Relaxed surfaces of EuSbO4 (P21/c)

Miller indices refer to the conventional cell with roughly a = 7.7 Å, b = 5.4 Å, c = 7.6 Å, beta = 99.7°. A slab's termination, or an adsorbate's site, needn't be the most stable one. Unless it was free, the lattice is the bulk crystal's, which may come from another functional.

A (012) slab (16 Eu, 64 O and 16 Sb atoms, net moment 48 μB), relaxed in r2SCAN:
96
Lattice="7.6514 0 0 1.2776 13.157 0 0 0 27.8607" pbc="T T F"
O 5.064 1.427 7.854
O 7.345 11.779 8.205
O 6.204 5.056 8.367
O 3.355 5.917 8.511
O 1.478 8.429 8.632
O 3.195 10.891 8.636
O 0.776 1.65 8.823
Eu 6.377 2.861 9.028
Sb 6.085 13.051 8.964
Sb 5.076 6.437 9.081
O 4.608 8.43 9.067
Eu 7.021 9.603 9.237
Eu 1.807 12.475 9.327
Eu 1.284 6.257 9.384
O 3.001 0.538 9.501
O 6.805 7.309 9.66
Sb 2.892 9.311 9.682
Sb 2.266 2.362 9.833
O 1.175 3.973 9.961
O 5.715 11.475 10.131
O 6.106 0.654 10.161
O 3.997 3.213 10.218
O 1.232 10.351 10.335
O 2.613 7.61 10.848
O 4.994 5.853 10.934
O 6.275 3.184 11.335
O 6.445 9.442 11.534
O 3.573 10.152 11.452
O 1.835 12.758 11.625
O 1.955 2.065 11.723
Sb 4.655 4.174 11.949
O 0.714 6.082 11.853
Sb 5.285 10.951 12
Eu 6.426 7.279 12.187
Eu 5.797 0.861 12.388
Eu 0.534 3.872 12.437
O 4.698 12.86 12.397
O 2.941 4.996 12.474
Eu 1.263 10.598 12.58
Sb 2.333 6.923 12.692
O 6.945 11.764 12.818
Sb 1.697 0.481 12.927
O 1.095 8.377 13.125
O 4.43 2.662 13.208
O 5.92 5.061 13.167
O 4.045 7.685 13.293
O 7.71 1.538 13.411
O 5.045 10.294 13.861
O 2.607 11.999 14
O 6.316 7.598 14.45
O 2.329 1.452 14.568
O 5.279 0.76 14.735
O 0.454 4.076 14.694
O 1.943 6.474 14.652
Sb 4.677 8.655 14.934
O 8.358 10.53 15.043
Sb 4.041 2.214 15.168
Eu 6.389 11.696 15.281
O 3.432 4.141 15.387
Eu 5.84 5.265 15.424
Eu 8.228 8.275 15.472
O 2.953 9.434 15.463
Eu 7.599 1.858 15.674
Sb 1.718 4.963 15.911
Sb 2.367 11.343 15.861
O 5.66 3.055 16.008
O 4.419 7.072 16.138
O 5.816 9.535 16.236
O 8.858 12.852 16.327
O 4.078 12.142 16.409
O 7.75 5.953 16.526
O 1.379 3.283 16.927
O 3.761 1.527 17.012
O 6.419 11.943 17.526
O 2.377 5.924 17.643
O 7.919 8.483 17.7
O 1.937 10.819 17.73
O 5.199 5.164 17.9
Sb 4.108 6.775 18.028
O 7.22 1.828 18.201
Sb 4.759 12.983 18.178
O 3.373 8.599 18.36
Eu 5.09 2.879 18.477
Eu 5.845 9.819 18.534
Eu 8.282 12.691 18.623
O 1.766 0.706 18.794
Sb 1.298 2.7 18.78
Eu 7.649 6.276 18.833
Sb 1.566 9.243 18.897
O 5.598 7.487 19.038
O 4.896 0.708 19.229
O 4.456 11.402 19.225
O 3.019 3.22 19.35
O 7.821 4.081 19.494
O 7.958 10.515 19.655
O 1.31 7.71 20.007

A (100) slab (8 Eu, 32 O and 8 Sb atoms, net moment 48 μB), relaxed in r2SCAN:
48
Lattice="5.4159 0 0 0 7.577 0 0 0 28.7326" pbc="T T F"
O 2.753 1.123 7.75
O 5.371 4.912 7.75
Eu 1.249 2.792 8.141
Eu 1.459 6.581 8.141
O 0.077 0.76 8.163
O 2.631 4.549 8.163
Sb 3.951 1.046 9.321
O 4.662 2.916 9.35
Sb 4.173 4.835 9.321
O 3.462 6.704 9.35
O 2.228 1.745 10.164
O 0.48 5.534 10.164
O 4.924 0.782 11.043
O 3.2 4.571 11.043
Sb 1.239 1.445 11.839
Sb 1.469 5.234 11.839
O 0.726 3.37 11.866
O 1.982 7.158 11.866
O 2.695 1.749 13.106
O 0.013 5.538 13.106
Eu 4.18 3.473 13.266
Eu 3.944 7.261 13.266
O 0.092 1.361 13.469
O 2.616 5.15 13.469
O 5.324 3.635 15.264
O 2.8 7.424 15.264
Eu 1.236 1.524 15.466
Eu 1.472 5.312 15.466
O 2.721 3.248 15.627
O 5.403 7.036 15.627
O 4.69 1.627 16.866
Sb 4.177 3.552 16.894
O 3.434 5.416 16.866
Sb 3.947 7.34 16.894
O 2.216 0.426 17.69
O 0.492 4.214 17.69
O 3.188 3.251 18.569
O 4.936 7.04 18.569
Sb 1.243 0.162 19.411
O 0.754 2.081 19.383
Sb 1.465 3.951 19.411
O 1.954 5.869 19.383
O 2.785 0.448 20.569
Eu 4.167 2.204 20.592
O 5.339 4.236 20.569
Eu 3.957 5.993 20.592
O 0.045 0.085 20.982
O 2.663 3.874 20.982

A (210) slab (16 Eu, 64 O and 16 Sb atoms, net moment 96 μB), relaxed in r2SCAN:
96
Lattice="7.577 0 0 -1.2901 13.1988 0 0 0 27.6294" pbc="T T F"
O -0.664 11.581 7.75
O 1.706 1.674 8.172
O 3.703 4.943 8.227
O 5.321 1.659 8.393
O 0.3 8.683 8.386
O -0.455 5.086 8.524
O 5.401 7.286 8.456
Eu 7.394 0.47 8.819
O 2.108 10.93 8.783
Eu 1.612 3.796 8.945
Eu 3.496 0.494 9.019
Sb -0.272 6.943 8.955
O 1.7 6.343 9.054
Sb 3.665 6.664 9.103
Sb 0.106 10.566 9.143
Eu 5.376 3.625 9.321
O 4.249 12.305 9.366
Sb 3.871 10.434 9.533
O 3.256 8.516 9.684
O 5.754 9.927 9.725
O -0.097 2.565 9.963
O 0.206 12.497 9.965
O 3.281 2.864 10.201
O 4.297 5.764 10.701
O -0.526 7.073 10.861
O 0.442 10.05 11.007
O 3.701 0.506 11.349
O 3.778 10.473 11.457
O 5.45 2.94 11.635
O 7.048 0.594 11.724
O 0.453 4.386 11.663
Sb -0.203 2.518 11.948
Eu 5.977 9.186 12.013
Sb 3.575 2.373 12.077
O 2.078 6.6 12.149
Eu 2.134 9.02 12.219
Eu 0.253 12.694 12.203
O 1.662 1.886 12.33
Sb 0.176 6.12 12.496
Eu 4.027 12.554 12.497
Sb 3.936 5.984 12.626
O 4.231 7.911 12.722
O 3.301 4.116 12.962
O 5.869 5.608 12.966
O 6.179 11.236 13.016
O 0.082 8.031 13.121
O 1.92 11.53 13.256
O 4.211 1.378 13.718
O 7.073 2.661 13.911
O 0.496 5.708 14.373
O 2.335 9.207 14.508
O 3.814 6.002 14.613
O 4.125 11.629 14.664
O -0.885 13.122 14.667
O 5.763 9.327 14.908
Sb 6.058 11.254 15.003
Eu 5.967 4.684 15.132
Sb 2.24 11.118 15.133
O 2.045 2.153 15.299
Eu 2.164 4.544 15.426
Eu 0.282 8.218 15.41
O 0.338 10.638 15.48
Sb 0.132 1.666 15.552
Eu 4.016 8.052 15.616
Sb 3.91 1.521 15.681
O 4.236 3.445 15.905
O 5.833 1.099 15.995
O 1.963 12.852 15.967
O 6.216 6.765 16.172
O 0.006 3.533 16.28
O 1.974 7.188 16.622
O 2.943 10.164 16.769
O 5.696 11.474 16.928
O 0.426 1.175 17.428
O 3.804 1.474 17.666
O 2.21 4.741 17.664
O 4.239 7.311 17.905
O -0.84 8.722 17.945
Sb 6.122 6.803 18.096
Eu 5.907 0.414 18.309
O 5.745 4.932 18.263
Sb 2.311 6.672 18.486
Sb 6.329 10.574 18.527
Eu 0.211 3.545 18.611
O 0.717 10.895 18.575
Eu 2.095 0.243 18.684
Sb 2.689 10.295 18.674
Eu 3.889 3.569 18.81
O 0.308 6.308 18.846
O 2.872 12.152 19.106
O 5.963 2.38 19.236
O 2.117 8.555 19.243
O 4.592 9.951 19.173
O 6.29 12.295 19.402
O 2.001 2.365 19.457
O 3.08 5.657 19.879

A (110) slab (12 Eu, 48 O and 12 Sb atoms, net moment 72 μB), relaxed in r2SCAN:
72
Lattice="7.577 0 0 -1.2901 9.285 0 0 0 28.3436" pbc="T T F"
O 6.535 0.09 7.401
O 2.926 7.349 7.824
Sb -0.401 9.01 7.791
O 0.629 3.916 8.066
O 3.805 1.193 8.308
O -0.533 7.148 8.294
Sb 3.622 9.008 8.326
O 1.799 3.664 8.811
Eu 1.428 5.947 8.971
O 5.292 3.882 9.266
Eu 5.345 6.019 9.51
O 0.778 0.463 9.616
O 4.356 8.363 9.996
Eu -0.334 2.948 10.059
Eu 3.551 2.753 10.16
O -0.141 5.204 10.443
O 3.203 5.612 10.46
O 3.382 0.387 11.031
O 5.544 1.784 11.037
O 0.418 7.494 11.35
O 1.399 2.15 11.418
Sb 1.456 0.143 11.488
Sb 5.234 0 11.725
O 5.414 6.115 11.839
O 5.874 9.072 12.165
O 3.651 3.725 12.349
Sb -0.225 5.869 12.312
Sb 3.524 5.726 12.397
O -0.547 3.975 12.735
O 3.28 7.667 12.676
O 1.634 5.369 12.854
O 1.774 0.406 13.407
O 5.124 0.747 13.55
Eu 1.537 3.066 13.541
Eu 5.288 3.024 13.818
O -0.501 6.708 14.073
O 4.208 5.352 14.27
Eu 5.995 9.036 14.526
O -0.127 2.028 14.794
Eu 2.169 8.993 14.803
O 3.223 2.369 14.937
O 2.072 6.691 15.49
O 4.253 8.084 15.608
O 0.427 4.393 15.668
Sb 0.183 6.334 15.946
Sb 3.932 6.191 16.032
O 0.055 8.334 15.994
O 5.409 2.987 16.178
O 5.869 5.945 16.505
Sb -0.238 2.774 16.618
O 3.598 0.624 16.925
Sb 3.541 2.631 16.856
O 3.289 4.566 16.994
O 7.03 0.99 17.306
O 1.615 2.388 17.313
O 0.504 6.448 17.884
O 3.848 6.856 17.901
Eu 1.446 0.022 18.184
O 6.927 3.697 18.347
Eu 4.041 9.112 18.285
O 4.218 2.311 18.728
Eu 5.939 6.041 18.834
O 5.992 8.177 19.077
Eu 2.278 6.113 19.373
O 1.907 8.396 19.533
O 1.192 1.582 20.035
Sb 0.084 3.052 20.018
O 4.239 4.911 20.05
O 3.078 8.143 20.277
O 0.781 4.711 20.519
Sb 4.108 3.05 20.552
O 6.039 2.685 20.943

A (11-2) slab (16 Eu, 64 O and 16 Sb atoms, net moment 96 μB), relaxed in r2SCAN:
96
Lattice="9.3742 0 0 -2.0734 11.0199 0 0 0 27.928" pbc="T T F"
O 2.509 10.561 7.874
O 6.794 1.787 8.427
O -0.223 9.338 8.368
O -0.187 3.541 8.722
O 5.351 3.886 8.662
O 2.29 5.153 8.802
O 2.107 2.11 8.853
Eu 4.413 1.759 9.001
Sb 7.267 3.519 9.018
O 5.164 7.823 9.118
Sb 1.598 9.479 9.081
Eu -1.259 7.489 9.231
O 7.221 5.431 9.566
Eu 4.292 5.634 9.631
Eu 0.846 0.361 9.786
Sb 1.487 3.743 9.829
O 1.119 7.72 9.877
O 7.119 9.281 10.212
O 0.97 10.912 10.208
Sb 5.124 9.308 10.301
O 3.19 9.529 10.42
O 7.674 0.189 10.706
O 3.288 3.712 10.7
O 7.473 3.067 10.908
O 0.655 5.078 11.146
O 5.098 1.511 11.21
O 0.886 2.299 11.169
O -0.895 7.097 11.543
O 3.072 6.77 11.717
O 5.24 5.492 11.818
Sb 1.117 6.897 11.759
Sb 6.876 1.512 11.982
O 5.329 8.493 12.023
Eu 7.464 5.076 12.102
O -1.001 10.927 12.148
Eu 1.904 10.672 12.279
O 0.941 8.634 12.637
Eu 7.6 8.889 12.713
Eu 3.971 3.512 12.805
Sb 0.994 1.63 13.05
Sb 4.585 6.932 13.035
O 6.177 2.999 13.131
O 4.137 10.987 13.065
O 2.99 1.472 13.24
O 8.411 1.743 13.248
O 1.474 3.477 13.698
O 1.163 6.277 13.689
O 6.434 6.94 13.695
O 8.168 4.794 14.233
O 4.065 5.456 14.239
O 3.754 8.256 14.23
O 6.192 9.991 14.68
O 2.238 10.262 14.688
O -0.949 8.734 14.797
O 1.091 0.746 14.863
Sb 0.643 4.802 14.893
Sb 4.234 10.104 14.878
Eu 1.257 8.221 15.122
Eu 7.003 2.844 15.215
O 4.287 3.099 15.29
Eu 3.324 1.061 15.649
O 6.229 0.807 15.78
Eu 7.138 6.657 15.826
O -0.101 3.241 15.905
Sb -1.648 10.222 15.946
O -0.012 6.241 16.11
Sb 4.111 4.836 16.169
O 2.156 4.963 16.211
O 6.123 4.637 16.385
O 0.13 10.222 16.718
O 4.573 6.655 16.782
O 4.342 9.435 16.759
O 7.129 8.666 17.02
O 9.002 0.525 17.222
O 1.94 8.021 17.228
O 2.038 2.205 17.508
Sb 0.104 2.425 17.627
O 4.258 0.821 17.72
O 7.483 2.453 17.716
Eu 6.455 0.352 18.142
O 4.109 4.013 18.051
Sb 3.741 7.991 18.099
Eu 0.936 6.099 18.297
O 7.381 6.302 18.362
Eu 6.487 4.244 18.697
Sb 3.63 2.255 18.847
O 0.064 3.91 18.81
Sb 7.336 8.215 18.91
Eu 0.815 9.975 18.927
O 2.938 6.581 19.126
O 3.121 9.623 19.075
O 5.415 8.192 19.206
O -0.123 7.848 19.266
O -1.565 9.946 19.501
O 5.451 2.395 19.56
O 2.719 1.173 20.054

A (10-2) slab (12 Eu, 48 O and 12 Sb atoms, net moment 72 μB), relaxed in r2SCAN:
72
Lattice="5.4159 0 0 0 15.8898 0 0 0 25.8714" pbc="T T F"
O 4.996 3.516 7.76
O 3.128 11.461 7.76
Eu 1.132 5.023 8.271
Eu 1.576 12.968 8.271
O 3.019 1.588 8.596
O 5.105 9.533 8.596
O 5.282 6.826 8.653
O 2.842 14.771 8.653
O 2.422 7.041 8.919
O 0.286 14.986 8.919
Sb 1.691 0.349 9.3
Sb 1.017 8.294 9.3
Sb 4.262 2.89 9.424
Sb 3.861 10.835 9.424
O 2.824 4.261 9.638
O 5.3 12.206 9.638
O 0.526 1.825 9.887
O 2.182 9.77 9.887
O 5.387 4.401 10.208
O 2.737 12.346 10.208
Eu 3.994 6.281 10.576
Eu 4.13 14.226 10.576
O 0.506 7.717 11.063
O 2.202 15.662 11.063
O 3.558 2.276 11.239
O 4.566 10.221 11.239
Eu 1.572 3.561 11.619
Eu 1.136 11.506 11.619
O 2.427 5.596 12.172
O 0.281 13.541 12.172
O 5.113 0.104 12.284
O 3.011 8.049 12.284
O 5.216 5.893 12.684
O 2.908 13.837 12.684
Sb 1.296 7.112 12.822
Sb 1.412 15.057 12.822
Sb 4.12 1.63 13.049
Sb 4.004 9.575 13.049
O 0.2 2.849 13.188
O 2.508 10.794 13.188
O 2.405 0.693 13.587
O 0.303 8.638 13.587
O 2.989 3.146 13.7
O 5.135 11.091 13.7
Eu 3.844 5.181 14.252
Eu 4.28 13.126 14.252
O 1.858 6.465 14.632
O 0.85 14.41 14.632
O 4.91 1.025 14.808
O 3.214 8.97 14.808
Eu 1.422 2.46 15.295
Eu 1.286 10.405 15.295
O 0.029 4.34 15.664
O 2.679 12.285 15.664
O 4.89 6.916 15.984
O 3.234 14.861 15.984
O 2.592 4.481 16.234
O 0.116 12.426 16.234
Sb 1.153 5.852 16.447
Sb 1.554 13.797 16.447
Sb 4.399 0.448 16.572
Sb 3.725 8.393 16.572
O 2.994 1.7 16.952
O 5.13 9.645 16.952
O 0.134 1.916 17.218
O 2.574 9.861 17.218
O 2.397 7.154 17.275
O 0.311 15.099 17.275
Eu 4.284 3.718 17.601
Eu 3.84 11.663 17.601
O 0.42 5.226 18.111
O 2.288 13.171 18.111

A (013) slab (20 Eu, 80 O and 20 Sb atoms, net moment 120 μB), relaxed in r2SCAN:
120
Lattice="7.6514 0 0 1.2776 17.882 0 0 0 28.8446" pbc="T T F"
O 5.179 1.689 7.879
O 0.84 1.941 8.727
O 7.375 16.842 8.67
Eu 6.536 3.181 8.905
Sb 4.857 0.348 9.216
O 3.24 16.018 9.254
O 3.064 1.079 9.633
O 0.962 4.353 9.57
Sb 2.258 2.907 9.671
O 1.515 13.623 9.667
Eu 1.855 17.677 9.675
O 3.948 3.876 9.813
O 3.389 11.139 9.949
O 5.134 6.48 10.012
O 6.205 10.225 9.963
O 4.647 13.698 10.104
Eu 7.05 14.874 10.069
O 6.156 1.291 10.282
Sb 5.114 11.735 10.418
Sb 2.929 14.654 10.569
O 5.752 16.881 10.627
Eu 1.325 11.62 10.783
O 6.843 12.681 10.841
O 6.247 3.937 11.034
Eu 6.28 8.154 10.979
O 1.262 15.789 11.026
O 0.699 7.07 11.12
Sb 4.677 5.153 11.328
O 1.996 2.961 11.589
O 2.941 6.03 11.818
O 1.256 9.534 11.776
O 0.615 0.499 11.866
Eu 0.517 4.893 11.895
Sb 2.259 7.894 11.91
O 2.635 13.186 12.007
O 4.013 8.758 12.086
O 3.606 15.8 12.15
O 5.03 11.499 12.347
Eu 5.754 1.941 12.436
O 6.477 15.127 12.362
O 5.948 6.185 12.451
O 3.432 0.756 12.641
Sb 5.309 16.696 12.554
O 4.412 3.889 12.894
Sb 1.699 1.613 13.019
O 6.306 8.918 13.199
Eu 1.271 16.442 13.189
O 6.962 17.645 13.219
O 7.7 2.726 13.304
O 8.375 11.871 13.268
Eu 6.444 13.114 13.38
Sb 4.693 10.014 13.596
O 1.947 7.911 13.825
O 2.98 10.883 14.021
Sb 2.357 12.819 13.951
O 0.468 5.497 14.122
O 1.127 14.338 14.111
Eu 8.174 9.814 14.223
O 1.321 0.188 14.352
O 4.06 13.701 14.379
O 2.314 2.863 14.466
O 5.052 16.376 14.493
Eu 5.851 6.75 14.622
O 5.247 2.226 14.734
O 5.906 11.067 14.723
O 3.394 5.681 14.823
Sb 4.017 3.745 14.894
O 4.427 8.653 15.019
Sb 1.681 6.55 15.248
Eu 7.582 3.451 15.464
O 6.326 13.839 15.54
O 5.65 4.693 15.577
O 7.719 7.647 15.645
O 8.341 16.802 15.625
Eu 5.103 0.122 15.656
Sb 4.675 14.951 15.825
O 1.962 12.675 15.951
O 2.942 15.808 16.203
Sb 2.342 17.751 16.291
O 8.077 10.379 16.393
Eu 8.272 14.624 16.409
O 7.548 1.438 16.483
O 1.343 5.065 16.497
O 2.768 0.765 16.695
O 3.739 3.379 16.838
O 2.361 7.807 16.758
Sb 4.115 8.671 16.935
O 3.433 10.534 17.027
Eu 5.857 11.671 16.95
O 5.758 16.066 16.979
O 5.118 7.03 17.069
O 4.378 13.603 17.256
Sb 1.697 11.411 17.517
O 5.674 9.495 17.725
O 5.112 0.775 17.819
O 7.779 12.628 17.811
Eu 7.746 8.411 17.866
O 7.183 3.883 18.003
Eu 5.049 4.945 18.062
O 1.899 17.566 18.218
Sb 3.445 1.91 18.276
Sb 1.26 4.829 18.427
O 7.869 15.273 18.563
O 1.727 2.866 18.741
Eu 6.976 1.691 18.776
O 1.24 10.085 18.833
O 2.985 5.426 18.896
O 7.82 6.339 18.882
O 2.426 12.689 19.032
O 4.859 2.942 19.178
Sb 4.116 13.657 19.173
O 3.31 15.486 19.211
Eu 5.796 16.769 19.17
O 5.412 12.211 19.275
O 3.134 0.547 19.59
Sb 1.517 16.216 19.628
Eu 7.489 13.384 19.939
O 5.534 14.624 20.117
O 7.928 17.605 20.174
O 1.194 14.875 20.965

A (001) slab (8 Eu, 32 O and 8 Sb atoms, net moment 48 μB), relaxed in r2SCAN:
48
Lattice="5.4159 0 0 0 7.6514 0 0 0 29.5272" pbc="T T F"
O 1.975 2.393 7.763
Eu 3.834 1.168 8.135
O 5.279 6.617 8.229
O 2.779 6.863 8.544
O 4.902 3.657 8.639
Sb 3.991 5.37 8.932
Sb 1.271 2.905 9.485
O 2.281 4.612 9.6
O 0.02 1.364 9.747
O 2.664 1.627 10.123
Eu 1.226 7.085 10.193
O 4.774 5.628 10.681
O 0.745 3.218 11.415
Eu 4.183 1.872 11.806
O 2.691 7.087 11.967
O 5.299 7.589 12.322
O 3.206 4.235 12.52
Sb 4.163 5.958 12.55
Sb 1.455 3.59 13.262
O 0.475 5.298 13.321
O 2.6 1.956 13.477
O 0.003 2.4 13.795
Eu 1.47 0.032 13.989
O 3.426 6.338 14.359
O 1.989 3.869 15.168
Eu 3.946 2.524 15.538
O 5.413 0.156 15.732
O 2.816 0.599 16.051
O 4.941 4.908 16.207
Sb 3.961 6.617 16.265
Sb 1.252 4.249 16.977
O 2.21 5.972 17.008
O 0.116 2.618 17.205
O 2.725 3.119 17.561
Eu 1.232 0.683 17.721
O 4.67 6.989 18.113
O 0.642 4.579 18.846
Eu 4.189 3.122 19.334
O 2.752 0.928 19.404
O 5.396 1.192 19.78
O 3.135 5.595 19.927
Sb 4.145 7.301 20.042
Sb 1.425 4.837 20.595
O 0.513 6.55 20.889
O 2.637 3.344 20.983
O 0.137 3.59 21.299
Eu 1.582 1.387 21.393
O 3.441 0.163 21.765

A (010) slab (8 Eu, 32 O and 8 Sb atoms, net moment 48 μB), relaxed in r2SCAN:
48
Lattice="7.577 0 0 -1.2901 7.5418 0 0 0 26.297" pbc="T T F"
O 1.205 6.371 7.787
O 0.819 1.312 7.917
O 5.577 3.126 8.363
O 3.433 4.87 8.478
Eu 2.637 0.933 8.882
Sb 1.558 5.055 9.064
Eu 6.7 1.295 9.167
Sb 5.206 4.706 9.297
O -0.406 4.994 9.682
O 1.735 3.331 9.991
O 5.116 6.553 9.979
O 4.544 1.243 10.399
O 1.766 6.348 10.468
O 1.129 0.911 10.608
O 4.553 4.219 11.082
O 6.71 2.496 11.23
Eu -0.31 6.407 11.624
Sb 1.056 2.547 11.745
Sb 4.822 2.463 11.921
Eu 3.532 6.488 11.85
O 2.915 2.432 12.463
O 0.803 4.276 12.635
O 4.95 0.862 13.068
O 5.56 6.231 13.064
O 0.727 1.311 13.233
O 1.337 6.679 13.229
O 5.484 3.266 13.662
O 3.372 5.11 13.834
Eu 2.755 1.053 14.447
Sb 1.465 5.079 14.376
Sb 5.231 4.995 14.552
Eu 6.597 1.135 14.673
O -0.423 5.046 15.067
O 1.734 3.323 15.215
O 5.157 6.631 15.689
O 4.521 1.194 15.829
O 1.743 6.299 15.898
O 1.171 0.989 16.318
O 4.552 4.211 16.306
O 6.693 2.548 16.615
Sb 1.081 2.836 17
Eu -0.413 6.247 17.13
Sb 4.729 2.487 17.233
Eu 3.65 6.609 17.415
O 2.853 2.672 17.819
O 0.71 4.415 17.934
O 5.468 6.23 18.38
O 5.082 1.171 18.51

A (111) slab (12 Eu, 48 O and 12 Sb atoms, net moment 72 μB), relaxed in r2SCAN:
72
Lattice="9.3136 0 0 2.0998 9.136 0 0 0 25.6887" pbc="T T F"
O 8.007 3.324 7.647
O 9.368 0.941 7.844
O 1.244 4.8 8.036
O 8.903 7.731 8.034
Sb 9.765 3.001 8.225
O 5.785 5.138 8.175
Eu 3.624 4.831 8.271
O 2.311 2.483 8.473
O 4.109 7.26 8.494
Eu 6.454 7.265 8.547
Sb 10.074 9.062 8.602
O 4.166 0.335 8.715
O 4.519 3.183 9.676
Eu 6.764 3.66 9.665
O 7.053 1.04 9.825
Sb 3.428 1.572 9.95
O 10.987 7.946 9.852
O 9.254 3.386 10.034
Eu 9.855 5.849 10.063
O 2.978 5.728 10.249
O 7.588 5.782 10.275
Sb 3.617 7.667 10.328
O 1.76 0.476 10.477
O 5.556 7.421 10.72
O 4.682 0.936 11.413
O 2.705 2.564 11.593
O 8.389 7.822 11.56
Sb 6.594 0.622 11.795
O 7.189 2.524 11.799
Eu 9.738 2.26 11.942
Sb 6.844 6.591 11.973
O 10.359 4.914 12.059
O 5.713 4.991 12.065
Eu 3.456 4.668 12.205
O 3.139 7.321 12.247
O 8.47 0.264 12.361
O 7.923 5.574 13.328
O 6.041 7.653 13.442
Eu 3.624 1.17 13.483
O 1.367 0.847 13.624
O 6.034 0.925 13.629
Eu 6.655 3.579 13.746
Sb 2.336 8.383 13.716
O 9.204 3.315 13.89
Sb 9.799 5.217 13.894
O 4.375 3.274 14.096
O 10.105 7.152 14.129
O 2.398 4.902 14.276
O 3.624 7.553 14.969
O 5.32 5.362 15.211
O 4.102 0.11 15.439
O 8.806 0.056 15.414
Sb 5.563 7.308 15.361
Eu 8.638 9.125 15.625
O 7.14 2.452 15.655
Sb 3.652 4.267 15.739
O 7.506 7.028 15.836
O 9.34 4.798 15.864
Eu 9.629 2.178 16.024
O 2.561 2.656 16.013
O 2.914 5.503 16.974
Sb 8.419 5.912 17.086
Eu 2.726 7.709 17.142
O 4.769 3.355 17.216
O 5.071 7.715 17.194
Eu 3.456 1.007 17.418
O 1.295 0.7 17.514
Sb 6.628 2.838 17.464
O 5.835 1.039 17.653
O 9.59 7.243 17.654
O 7.025 4.897 17.845
O 8.387 2.515 18.042

A (013) slab (20 Eu, 80 O and 20 Sb atoms, net moment 124 μB), relaxed in r2SCAN:
120
Lattice="7.6514 0 0 1.2776 17.882 0 0 0 28.8446" pbc="T T F"
O 4.129 2.036 8.249
O 6.999 16.982 8.346
O 0.967 2.973 8.732
Eu 6.206 3.483 8.832
O 6.133 5.809 8.99
Sb 4.562 0.282 9.248
O 3.154 16.04 9.223
Sb 2.636 2.694 9.538
O 1.457 13.632 9.649
Eu 1.688 17.667 9.695
O 2.667 0.742 9.783
O 3.939 4.091 9.853
O 5.179 6.416 9.861
O 6.187 10.261 9.914
O 3.346 11.131 9.947
O 5.968 1.34 10.047
O 4.585 13.705 10.073
Eu 6.955 14.818 10.055
Sb 5.066 11.739 10.407
Sb 2.863 14.672 10.531
O 5.795 16.862 10.684
Eu 1.274 11.63 10.774
O 6.786 12.678 10.851
O 6.303 3.94 11.033
O 0.819 6.989 11.022
Eu 6.476 8.244 10.962
O 1.174 15.829 10.981
O 2.042 2.956 11.406
Sb 4.745 5.13 11.437
O 1.145 9.47 11.72
O 3.062 6.083 11.782
O 0.465 0.594 11.852
Sb 2.272 7.909 11.897
Eu 0.594 4.873 11.975
O 3.994 8.798 12.049
O 2.599 13.228 11.996
O 3.545 15.847 12.124
O 4.983 11.501 12.337
Eu 5.851 1.877 12.39
O 6.005 6.252 12.383
O 6.396 15.092 12.372
O 3.42 0.75 12.565
Sb 5.271 16.666 12.601
Sb 1.713 1.64 12.941
O 4.468 3.867 12.907
O 6.286 8.939 13.177
Eu 1.257 16.437 13.186
O 6.925 17.61 13.236
O 7.768 2.792 13.254
O 8.362 11.872 13.25
Eu 6.409 13.098 13.384
Sb 4.668 10.016 13.581
O 1.953 7.899 13.811
Sb 2.312 12.848 13.93
O 2.958 10.896 14.028
O 0.49 5.512 14.13
O 1.08 14.352 14.133
Eu 8.16 9.805 14.225
O 1.354 0.212 14.298
O 2.365 2.87 14.403
O 4.008 13.694 14.442
O 5.02 16.353 14.546
Eu 5.865 6.759 14.62
O 5.294 2.212 14.712
O 5.884 11.053 14.714
O 3.415 5.668 14.817
Sb 4.062 3.717 14.914
O 4.421 8.665 15.034
Sb 1.706 6.548 15.263
Eu 7.616 3.466 15.46
O 5.663 4.692 15.594
O 6.257 13.772 15.59
O 8.378 16.836 15.609
Eu 5.116 0.127 15.658
O 7.739 7.626 15.668
O 1.906 12.697 15.937
Sb 4.661 14.924 15.903
Sb 2.38 17.781 16.243
O 2.954 15.814 16.279
O 7.629 1.473 16.473
O 1.391 5.063 16.508
O 8.02 10.312 16.462
Eu 8.174 14.688 16.455
O 2.829 0.717 16.721
O 3.775 3.337 16.849
O 2.38 7.767 16.796
Sb 4.102 8.656 16.947
Eu 5.78 11.691 16.87
O 5.908 15.97 16.992
O 5.229 7.095 17.125
O 3.312 10.481 17.062
Sb 1.628 11.434 17.407
O 4.332 13.608 17.439
O 5.554 9.576 17.823
O 7.722 12.624 17.811
O 5.2 0.735 17.864
Eu 7.549 8.32 17.883
O 7.239 3.886 17.993
Eu 5.099 4.934 18.07
O 1.857 17.585 18.16
Sb 3.511 1.892 18.313
Sb 1.308 4.825 18.437
Eu 7.071 1.746 18.79
O 1.789 2.859 18.771
O 8.057 15.224 18.798
O 3.028 5.433 18.898
O 7.839 6.303 18.931
O 1.195 10.148 18.983
O 2.435 12.473 18.992
O 3.707 15.822 19.062
Eu 5.964 16.779 19.15
O 4.917 2.933 19.195
Sb 3.737 13.87 19.306
O 3.22 0.525 19.622
Sb 1.812 16.282 19.596
O 7.892 10.755 19.854
Eu 7.819 13.081 20.012
O 5.407 13.591 20.112
O 8.304 17.464 20.499
O 2.245 14.529 20.596
